Relaxed point defects in InGa7O12 (P-1)

Each is one defect in a periodic cell, named by the atoms that it adds and removes. Nearby atoms may have rearranged, and its site needn't be the most stable one. Unless it was free, the lattice is the bulk crystal's, which may come from another functional.

One interstitial O atom (Ga42In6O73, charge -2), loosely relaxed in r2SCAN:
121
Lattice="-5.53 1.9303 8.0027 -6.7362 5.2293 -8.0215 -10.6791 -7.1149 -0.017" pbc="T T T"
O -5.895 4.45 -6.916
Ga -12.647 0.014 -6.388
Ga -10.696 2.756 -6.416
O -14.366 -1.003 -5.891
Ga -17.784 -2.018 -5.716
In -15.746 0.72 -5.714
O -9.132 2.611 -5.475
O -11.85 3.342 -5.094
O -14.894 -3.774 -5.046
O -17.337 -0.419 -4.907
O -9.581 -0.443 -4.715
O -12.393 0.549 -4.524
Ga -14.272 -2.148 -4.417
Ga -13.313 2.267 -4.397
Ga -5.698 2.264 -4.351
O -7.009 3.883 -4.281
O -15.041 1.382 -3.757
O -7.435 1.414 -3.726
O -12.673 -2.403 -3.567
Ga -18.459 0.297 -3.635
Ga -10.813 0.309 -3.623
Ga -8.737 2.998 -3.644
O -9.656 4.717 -3.515
O -15.396 -1.428 -3.149
O -10.201 1.922 -2.946
O -12.92 2.651 -2.565
O -5.306 2.697 -2.5
In -9.325 -2.528 -2.415
Ga -7.272 0.183 -2.355
In -16.983 -2.569 -2.34
Ga -14.944 0.168 -2.339
O -18.364 -0.848 -2.161
In -13.915 4.486 -2.234
O -10.728 -0.824 -2.13
O -11.183 -3.467 -1.803
Ga -14.336 -4.607 -1.73
Ga -12.399 -1.878 -1.713
O -8.174 3.562 -1.74
Ga -9.405 5.25 -1.651
Ga -11.357 2.505 -1.624
O -21.058 -0.195 -1.53
O -13.357 -0.213 -1.49
O -5.683 -0.192 -1.511
O -11.739 -6.074 -1.208
O -8.521 0.692 -1.067
O -16.157 0.815 -1.123
O -13.88 -2.967 -1.022
O -6.189 -2.94 -0.983
O -10.886 4.166 -0.972
O -13.133 5.86 -0.842
Ga -10.998 -4.658 -0.383
O -8.986 -2.009 -0.357
O -16.613 -1.942 -0.362
Ga -2.349 -0.173 -0.378
Ga -17.606 -0.256 -0.324
Ga -10.003 -0.348 -0.294
Ga -8.009 2.315 -0.349
Ga -15.421 2.451 -0.34
O -18.888 1.348 -0.245
O -11.307 1.316 -0.188
O -3.624 1.363 -0.236
O -13.788 3.595 -0.018
O -19.372 -1.27 0.194
O -11.693 -1.329 0.225
O -4.007 -1.281 0.172
O -9.381 -5.138 0.332
Ga -7.306 -2.278 0.33
Ga -20.655 0.335 0.276
Ga -5.316 0.384 0.282
O -6.33 2.045 0.343
Ga -12.158 4.742 0.303
Ga -14.997 -2.423 0.357
Ga -12.965 0.207 0.364
O -14.449 1.333 0.807
O -16.695 3.026 0.934
O -12.118 -4.112 0.992
O -9.124 2.977 0.966
O -6.796 -0.656 1.052
O -14.254 -1.007 1.18
O -9.63 0.229 1.497
O -1.958 0.247 1.477
O -17.201 0.275 1.481
Ga -8.63 4.639 1.642
Ga -13.599 -5.203 1.684
O -7.14 -3.526 1.721
Ga -11.664 -2.474 1.706
Ga -10.599 1.916 1.688
O -14.813 -3.612 1.777
O -11.745 3.625 1.798
Ga -15.474 0.053 2.141
O -4.59 0.86 2.118
O -12.245 0.89 2.17
In -13.665 2.708 2.195
Ga -8.041 -0.143 2.34
O -17.677 -2.675 2.433
In -5.992 2.567 2.402
O -10.012 -2.662 2.486
O -7.659 1.503 3.045
O -12.715 -1.913 3.099
O -13.323 -4.677 3.538
O -10.344 2.451 3.548
O -15.524 -1.317 3.638
Ga -4.502 -0.275 3.608
Ga -12.126 -0.241 3.636
Ga -14.276 -2.969 3.72
O -7.88 -1.378 3.708
O -16.003 -3.83 4.336
Ga -17.253 -2.18 4.261
Ga -9.617 -2.229 4.336
O -10.502 -0.485 4.438
Ga -8.722 2.208 4.354
O -5.732 0.477 4.702
O -13.186 0.466 4.946
O -8.134 3.879 4.896
O -11.101 -3.306 5.014
O -13.849 -2.472 5.544
O -8.599 1.076 5.816
Ga -5.369 1.913 5.847
O -9.098 -1.658 6.188
Ga -12.215 -2.673 6.347
Ga -10.244 0.051 6.296

One interstitial O atom (Ga42In6O73, charge -1, atomic moments summing to 0.9 μB), loosely relaxed in r2SCAN:
121
Lattice="-5.53 1.9303 8.0027 -6.7362 5.2293 -8.0215 -10.6791 -7.1149 -0.017" pbc="T T T"
O -5.871 4.494 -6.905
Ga -12.662 0.013 -6.369
Ga -10.71 2.748 -6.397
O -14.364 -0.999 -5.884
Ga -17.798 -2.014 -5.708
In -15.749 0.717 -5.708
O -9.131 2.595 -5.483
O -11.858 3.353 -5.078
O -14.887 -3.781 -5.038
O -17.337 -0.419 -4.905
O -9.631 -0.44 -4.807
O -12.396 0.547 -4.511
Ga -14.272 -2.15 -4.414
Ga -13.316 2.264 -4.385
Ga -5.687 2.257 -4.336
O -7.004 3.872 -4.287
O -15.048 1.392 -3.748
O -7.428 1.405 -3.718
Ga -8.736 3.002 -3.653
O -12.667 -2.408 -3.568
Ga -18.459 0.298 -3.638
Ga -10.81 0.294 -3.624
O -9.654 4.718 -3.525
O -15.395 -1.433 -3.148
O -10.193 1.911 -2.959
O -12.92 2.67 -2.554
O -5.299 2.699 -2.496
In -9.317 -2.568 -2.359
Ga -7.28 0.162 -2.353
In -16.981 -2.57 -2.344
Ga -14.936 0.162 -2.344
O -18.367 -0.852 -2.167
O -10.707 -0.85 -2.144
O -11.194 -3.511 -1.791
O -8.177 3.562 -1.752
Ga -14.342 -4.595 -1.711
Ga -12.392 -1.883 -1.716
Ga -9.388 5.252 -1.665
Ga -11.341 2.516 -1.642
O -21.043 -0.195 -1.526
O -13.339 -0.213 -1.516
O -5.689 -0.198 -1.516
O -11.645 -6.22 -1.166
O -8.518 0.689 -1.069
O -16.182 0.772 -1.13
O -13.88 -2.95 -1.011
O -6.212 -2.94 -0.989
O -10.862 4.173 -0.973
O -13.307 5.662 -0.647
Ga -11.003 -4.716 -0.381
O -16.635 -1.963 -0.353
Ga -8.01 2.318 -0.364
Ga -15.552 2.416 -0.388
O -8.989 -2.007 -0.332
Ga -17.626 -0.281 -0.324
Ga -9.993 -0.338 -0.296
Ga -2.384 -0.206 -0.344
O -18.884 1.348 -0.243
O -11.275 1.327 -0.203
O -3.611 1.355 -0.233
O -13.79 3.598 -0.018
O -19.377 -1.267 0.194
O -11.706 -1.319 0.217
O -4.041 -1.29 0.189
O -9.359 -5.116 0.322
Ga -14.99 -2.362 0.349
Ga -7.304 -2.281 0.349
Ga -12.932 0.244 0.329
Ga -20.636 0.362 0.274
Ga -5.326 0.375 0.283
O -6.326 2.043 0.318
Ga -12.027 4.78 0.353
O -14.275 1.534 0.614
O -16.719 3.021 0.939
O -12.115 -4.13 0.979
O -9.102 2.976 0.975
O -14.348 -0.859 1.135
O -6.798 -0.653 1.057
O -9.627 0.233 1.504
O -1.979 0.248 1.503
O -17.218 0.274 1.478
Ga -8.627 4.645 1.642
Ga -13.605 -5.198 1.682
O -7.137 -3.526 1.738
Ga -11.65 -2.484 1.677
Ga -10.582 1.915 1.696
O -14.801 -3.568 1.759
O -11.737 3.62 1.805
O -4.61 0.885 2.13
O -12.242 0.904 2.163
Ga -8.036 -0.125 2.341
Ga -15.576 -0.04 2.252
In -5.997 2.603 2.344
In -13.654 2.691 2.254
O -17.678 -2.654 2.447
O -10.016 -2.665 2.481
O -12.747 -1.892 3.029
O -7.61 1.498 3.082
O -13.327 -4.673 3.535
Ga -4.505 -0.26 3.61
Ga -12.144 -0.242 3.619
O -10.318 2.455 3.551
Ga -14.253 -2.962 3.688
O -7.889 -1.37 3.704
O -15.536 -1.331 3.674
O -15.987 -3.818 4.297
Ga -17.268 -2.188 4.28
Ga -9.631 -2.223 4.321
O -10.529 -0.491 4.437
Ga -8.702 2.207 4.369
O -5.683 0.475 4.794
O -13.235 0.469 4.908
O -11.11 -3.3 5.008
O -8.097 3.857 4.958
O -13.846 -2.496 5.524
In -7.191 -0.725 5.734
Ga -5.268 2.007 5.736
O -8.603 1.061 5.825
O -9.109 -1.655 6.182
Ga -12.22 -2.679 6.348
Ga -10.263 0.05 6.292
